Relaxed structures from a DFT study of MoF6 adsorbed on Ge(100)-(2×1), with one Cl on each dimer atom

They can include metastable forms and reference structures, such as a clean host or a free molecule. Learned potentials proposed many of the starting structures, and made any amorphous part.

A slab (Cl8F6Ge56H16Mo), relaxed in r2SCAN+rVV10 with the first 32 atoms held:
87
Lattice="11.3135 0 0 0 11.3135 0 0 0 32" pbc="T T F"
H 3.676 0.848 5.005
H 9.331 0.846 5
H 4.809 1.98 5.005
H 10.467 1.982 5
H 0.846 3.675 5
H 6.505 3.676 5.005
H 1.982 4.811 5
H 7.637 4.809 5.005
H 3.675 6.503 5
H 9.333 6.505 5.005
H 4.811 7.639 5
H 10.465 7.637 5.005
H 0.848 9.333 5.005
H 6.503 9.331 5
H 1.98 10.465 5.005
H 7.639 10.467 5
Ge 2.828 0 5.937
Ge 8.485 0 5.937
Ge 0 2.828 5.937
Ge 5.657 2.828 5.937
Ge 2.828 5.657 5.937
Ge 8.485 5.657 5.937
Ge 0 8.485 5.937
Ge 5.657 8.485 5.937
Ge 1.414 1.414 7.351
Ge 7.071 1.414 7.351
Ge 4.243 4.243 7.351
Ge 9.899 4.243 7.351
Ge 1.414 7.071 7.351
Ge 7.071 7.071 7.351
Ge 4.243 9.899 7.351
Ge 9.899 9.899 7.351
Ge 11.293 0.021 8.757
Ge 2.807 2.848 8.756
Ge 8.504 2.81 8.758
Ge 0.018 5.638 8.758
Ge 5.639 5.677 8.758
Ge 2.85 8.465 8.757
Ge 8.465 8.503 8.758
Ge 5.676 11.292 8.757
Ge 4.24 1.412 10.088
Ge 7.073 4.245 10.096
Ge 9.897 7.069 10.096
Ge 1.416 9.902 10.088
Ge 9.899 1.416 10.243
Ge 1.412 4.242 10.243
Ge 4.244 7.071 10.243
Ge 7.071 9.897 10.244
Ge 2.828 0 11.465
Ge 5.653 2.826 11.458
Ge 8.485 5.657 11.479
Ge 0.003 8.488 11.458
Ge 8.485 0 11.694
Ge 11.311 2.831 11.701
Ge 2.828 5.657 11.695
Ge 5.659 8.482 11.702
Ge 1.476 1.351 13.007
Ge 7.004 1.478 12.999
Ge 4.306 4.175 13.001
Ge 9.836 4.307 13.025
Ge 7.134 7.006 13.026
Ge 1.35 7.138 13
Ge 9.966 9.836 13
Ge 4.179 9.962 13.007
Ge 5.133 0.523 14.259
Ge 3.35 2.305 14.259
Ge 7.96 3.339 14.269
Ge 6.169 5.128 14.271
Ge 10.801 6.185 14.27
Ge 9.011 7.974 14.269
Ge 2.305 9.008 14.259
Ge 0.523 10.79 14.26
Cl 5.642 0.006 16.283
Cl 8.492 2.703 16.255
Cl 2.833 2.814 16.283
Cl 0.118 5.653 16.258
Cl 5.539 5.656 16.26
Cl 2.825 8.498 16.282
Cl 8.482 8.61 16.256
Cl 0.015 11.308 16.284
F 8.485 5.659 17.392
F 8.059 3.881 19.228
F 10.258 5.244 19.233
Mo 8.476 5.662 19.224
F 6.694 6.08 19.214
F 8.893 7.444 19.226
F 8.467 5.666 21.054

A slab (Cl8F6Ge56H16Mo), relaxed in r2SCAN+rVV10 with the first 32 atoms held:
87
Lattice="11.3135 0 0 0 11.3135 0 0 0 32" pbc="T T F"
H 3.676 0.848 5.005
H 9.331 0.846 5
H 4.809 1.98 5.005
H 10.467 1.982 5
H 0.846 3.675 5
H 6.505 3.676 5.005
H 1.982 4.811 5
H 7.637 4.809 5.005
H 3.675 6.503 5
H 9.333 6.505 5.005
H 4.811 7.639 5
H 10.465 7.637 5.005
H 0.848 9.333 5.005
H 6.503 9.331 5
H 1.98 10.465 5.005
H 7.639 10.467 5
Ge 2.828 0 5.937
Ge 8.485 0 5.937
Ge 0 2.828 5.937
Ge 5.657 2.828 5.937
Ge 2.828 5.657 5.937
Ge 8.485 5.657 5.937
Ge 0 8.485 5.937
Ge 5.657 8.485 5.937
Ge 1.414 1.414 7.351
Ge 7.071 1.414 7.351
Ge 4.243 4.243 7.351
Ge 9.899 4.243 7.351
Ge 1.414 7.071 7.351
Ge 7.071 7.071 7.351
Ge 4.243 9.899 7.351
Ge 9.899 9.899 7.351
Ge 11.29 0.02 8.757
Ge 2.811 2.848 8.758
Ge 8.502 2.809 8.758
Ge 0.023 5.637 8.756
Ge 5.638 5.674 8.759
Ge 2.848 8.462 8.756
Ge 8.465 8.508 8.757
Ge 5.676 11.296 8.758
Ge 4.246 1.417 10.097
Ge 7.068 4.239 10.098
Ge 9.903 7.074 10.085
Ge 1.411 9.896 10.085
Ge 9.895 1.415 10.245
Ge 1.417 4.243 10.244
Ge 4.242 7.068 10.245
Ge 7.07 9.904 10.245
Ge 5.657 2.828 11.486
Ge 8.491 5.661 11.453
Ge 0 8.485 11.464
Ge 2.824 11.308 11.453
Ge 8.48 0.006 11.706
Ge -0.001 2.829 11.693
Ge 2.833 5.652 11.706
Ge 5.656 8.486 11.694
Ge 1.479 1.344 12.993
Ge 7.004 1.481 13.037
Ge 4.309 4.176 13.035
Ge 9.835 4.313 12.996
Ge 7.141 7.006 12.993
Ge 1.352 7.133 13.006
Ge 9.962 9.837 13.005
Ge 4.173 9.964 12.996
Ge 5.126 0.504 14.278
Ge 3.33 2.3 14.276
Ge 7.982 3.359 14.277
Ge 6.185 5.155 14.276
Ge 10.79 6.182 14.257
Ge 9.008 7.963 14.256
Ge 2.303 9.008 14.257
Ge 0.522 10.79 14.256
Cl 8.696 2.803 16.232
Cl 2.614 2.86 16.229
Cl 5.625 5.871 16.229
Cl 5.682 11.103 16.232
Cl 11.302 5.687 16.285
Cl 2.798 8.497 16.285
Cl 8.511 8.476 16.284
Cl 0.01 11.288 16.284
F 5.655 2.83 16.944
F 4.362 1.539 18.782
F 6.947 1.535 18.78
Mo 5.656 2.83 18.784
F 4.364 4.125 18.78
F 6.95 4.121 18.78
F 5.656 2.83 20.611

A slab (Cl8F6Ge56H16Mo), relaxed in r2SCAN+rVV10 with the first 32 atoms held:
87
Lattice="11.3135 0 0 0 11.3135 0 0 0 32" pbc="T T F"
H 3.676 0.848 5.005
H 9.331 0.846 5
H 4.809 1.98 5.005
H 10.467 1.982 5
H 0.846 3.675 5
H 6.505 3.676 5.005
H 1.982 4.811 5
H 7.637 4.809 5.005
H 3.675 6.503 5
H 9.333 6.505 5.005
H 4.811 7.639 5
H 10.465 7.637 5.005
H 0.848 9.333 5.005
H 6.503 9.331 5
H 1.98 10.465 5.005
H 7.639 10.467 5
Ge 2.828 0 5.937
Ge 8.485 0 5.937
Ge 0 2.828 5.937
Ge 5.657 2.828 5.937
Ge 2.828 5.657 5.937
Ge 8.485 5.657 5.937
Ge 0 8.485 5.937
Ge 5.657 8.485 5.937
Ge 1.414 1.414 7.351
Ge 7.071 1.414 7.351
Ge 4.243 4.243 7.351
Ge 9.899 4.243 7.351
Ge 1.414 7.071 7.351
Ge 7.071 7.071 7.351
Ge 4.243 9.899 7.351
Ge 9.899 9.899 7.351
Ge 11.296 0.019 8.758
Ge 2.809 2.846 8.758
Ge 8.508 2.808 8.756
Ge 0.02 5.634 8.756
Ge 5.637 5.68 8.757
Ge 2.848 8.468 8.758
Ge 8.462 8.505 8.757
Ge 5.674 11.294 8.758
Ge 4.239 1.411 10.097
Ge 7.074 4.246 10.085
Ge 9.895 7.067 10.085
Ge 1.417 9.902 10.097
Ge 9.903 1.414 10.244
Ge 1.414 4.239 10.244
Ge 4.242 7.075 10.245
Ge 7.067 9.9 10.245
Ge 2.828 0 11.485
Ge 5.662 2.833 11.453
Ge 8.485 5.657 11.464
Ge 11.308 8.48 11.452
Ge 8.485 0 11.694
Ge 0.004 2.824 11.706
Ge 2.828 5.657 11.694
Ge 5.651 8.49 11.706
Ge 1.48 1.348 13.035
Ge 7.005 1.484 12.995
Ge 4.312 4.178 12.994
Ge 9.836 4.305 13.006
Ge 7.133 7.009 13.006
Ge 1.344 7.136 12.995
Ge 9.964 9.829 12.994
Ge 4.176 9.966 13.035
Ge 5.153 0.53 14.277
Ge 3.357 2.326 14.276
Ge 7.961 3.353 14.257
Ge 6.18 5.134 14.256
Ge 10.789 6.18 14.256
Ge 9.008 7.962 14.256
Ge 2.298 8.989 14.277
Ge 0.502 10.785 14.276
Cl 11.096 0.03 16.228
Cl 2.799 3.043 16.229
Cl 2.855 8.273 16.231
Cl 5.867 11.287 16.231
Cl 8.472 2.857 16.285
Cl 5.684 5.646 16.284
Cl 11.284 5.669 16.285
Cl 8.495 8.458 16.284
F 2.823 0.002 16.943
Mo 2.821 0.003 18.783
F 1.528 1.296 18.778
F 4.114 1.295 18.781
F 1.529 10.023 18.78
F 4.114 10.023 18.781
F 2.819 0.003 20.611
